Relaxed structures: Ni(111) on CaMoO4(001) (scheelite structure)

The metal film is strained to fit the substrate, and the learned potential PET-MAD placed it. DFT then relaxed the substrate's upper half and the film's two nearest planes, with the rest of the film rigid.

The substrate's slab alone (12 Ca, 12 Mo and 48 O atoms), relaxed in r2SCAN+rVV10:
72
Lattice="5.202 5.202 0 -10.404 5.202 0 0 0 29.0947" pbc="T T F"
O -0.864 1.443 5.5
O -4.335 3.759 5.501
O 0.867 3.76 5.501
O -6.066 6.645 5.5
O -0.864 6.645 5.5
O -4.335 8.961 5.501
Mo -5.2 2.601 6.484
Mo 0.002 2.601 6.484
Ca -7.802 5.202 6.517
Ca -2.599 5.202 6.517
Ca 2.602 5.202 6.517
Mo -5.2 7.803 6.484
O 1.293 1.712 7.385
O -6.492 3.489 7.385
O -1.29 3.489 7.385
O -3.909 6.914 7.385
O 1.293 6.915 7.385
O -6.492 8.691 7.385
O -1.25 0.84 8.303
O -3.95 4.361 8.304
O 1.252 4.361 8.304
O -6.452 6.042 8.303
O -1.25 6.042 8.303
O -3.95 9.563 8.304
Ca -2.6 2.601 9.239
Ca 2.602 2.601 9.239
Ca -2.6 7.803 9.239
Mo 0.001 -0.001 9.254
Mo -5.201 5.202 9.254
Mo 0.001 5.201 9.254
O 0.794 1.262 10.218
O -5.996 3.94 10.218
O -0.794 3.94 10.218
O -4.408 6.464 10.218
O 0.794 6.464 10.218
O -5.996 9.142 10.218
O -1.8 1.24 11.126
O -3.403 3.962 11.125
O 1.799 3.962 11.125
O -7.002 6.442 11.126
O -1.8 6.442 11.126
O -3.403 9.164 11.125
Ca -5.201 2.601 12.098
Ca 0.001 2.601 12.098
Mo -7.803 5.202 12.104
Mo -2.6 5.202 12.104
Mo 2.602 5.201 12.104
Ca -5.201 7.803 12.098
O -6.55 4.347 13.044
O -1.348 4.347 13.044
O 3.854 4.347 13.044
O -9.054 6.056 13.045
O -3.852 6.056 13.045
O 1.35 6.056 13.045
O -1.313 1.703 13.953
O -3.886 3.499 13.951
O 1.316 3.499 13.951
O -6.515 6.905 13.953
O -1.313 6.905 13.953
O -3.886 8.701 13.951
Ca 0.001 0 14.825
Ca -5.201 5.202 14.825
Ca 0.001 5.202 14.825
Mo -2.6 2.601 14.852
Mo 2.602 2.601 14.852
Mo -2.6 7.803 14.852
O -6.932 3.753 15.838
O -1.73 3.753 15.838
O 3.472 3.753 15.838
O -8.673 6.653 15.838
O -3.471 6.653 15.838
O 1.731 6.653 15.838

The strained film alone (60 Ni atoms), relaxed in r2SCAN+rVV10:
60
Lattice="5.202 5.202 0 -10.404 5.202 0 0 0 29.0947" pbc="T T F"
Ni -0.753 2.135 18.203
Ni -3.18 2.829 18.203
Ni -5.608 3.522 18.203
Ni 0.981 3.869 18.203
Ni -8.036 4.216 18.203
Ni -1.446 4.563 18.203
Ni -3.874 5.256 18.203
Ni 2.715 5.603 18.203
Ni -6.301 5.95 18.203
Ni 0.288 6.297 18.203
Ni -8.729 6.644 18.203
Ni -2.14 6.99 18.203
Ni -4.567 7.684 18.203
Ni -6.995 8.378 18.203
Ni -5.261 10.112 18.203
Ni 0.266 1.116 20.162
Ni -2.162 1.81 20.162
Ni -4.589 2.504 20.162
Ni 2 2.851 20.162
Ni -0.428 3.544 20.162
Ni -2.855 4.238 20.162
Ni 3.734 4.584 20.162
Ni -5.283 4.931 20.162
Ni 1.306 5.278 20.162
Ni -7.71 5.625 20.162
Ni -1.121 5.972 20.162
Ni -3.549 6.665 20.162
Ni -5.976 7.359 20.162
Ni -1.815 8.399 20.162
Ni -4.242 9.093 20.162
Ni -1.146 0.794 22.129
Ni 0.588 2.528 22.129
Ni -1.839 3.221 22.129
Ni -4.267 3.915 22.129
Ni 2.322 4.262 22.129
Ni -6.694 4.609 22.129
Ni -0.105 4.955 22.129
Ni -9.122 5.302 22.129
Ni -2.533 5.649 22.129
Ni -4.96 6.343 22.129
Ni 1.629 6.689 22.129
Ni -7.388 7.036 22.129
Ni -0.799 7.383 22.129
Ni -3.227 8.077 22.129
Ni -5.654 8.77 22.129
Ni -0.799 2.181 24.13
Ni -3.227 2.875 24.13
Ni -5.654 3.568 24.13
Ni 0.935 3.915 24.13
Ni -8.082 4.262 24.13
Ni -1.492 4.609 24.13
Ni -3.92 5.302 24.13
Ni 2.669 5.649 24.13
Ni -6.348 5.996 24.13
Ni 0.242 6.343 24.13
Ni -8.775 6.689 24.13
Ni -2.186 7.036 24.13
Ni -4.614 7.73 24.13
Ni -7.041 8.424 24.13
Ni -5.307 10.158 24.13
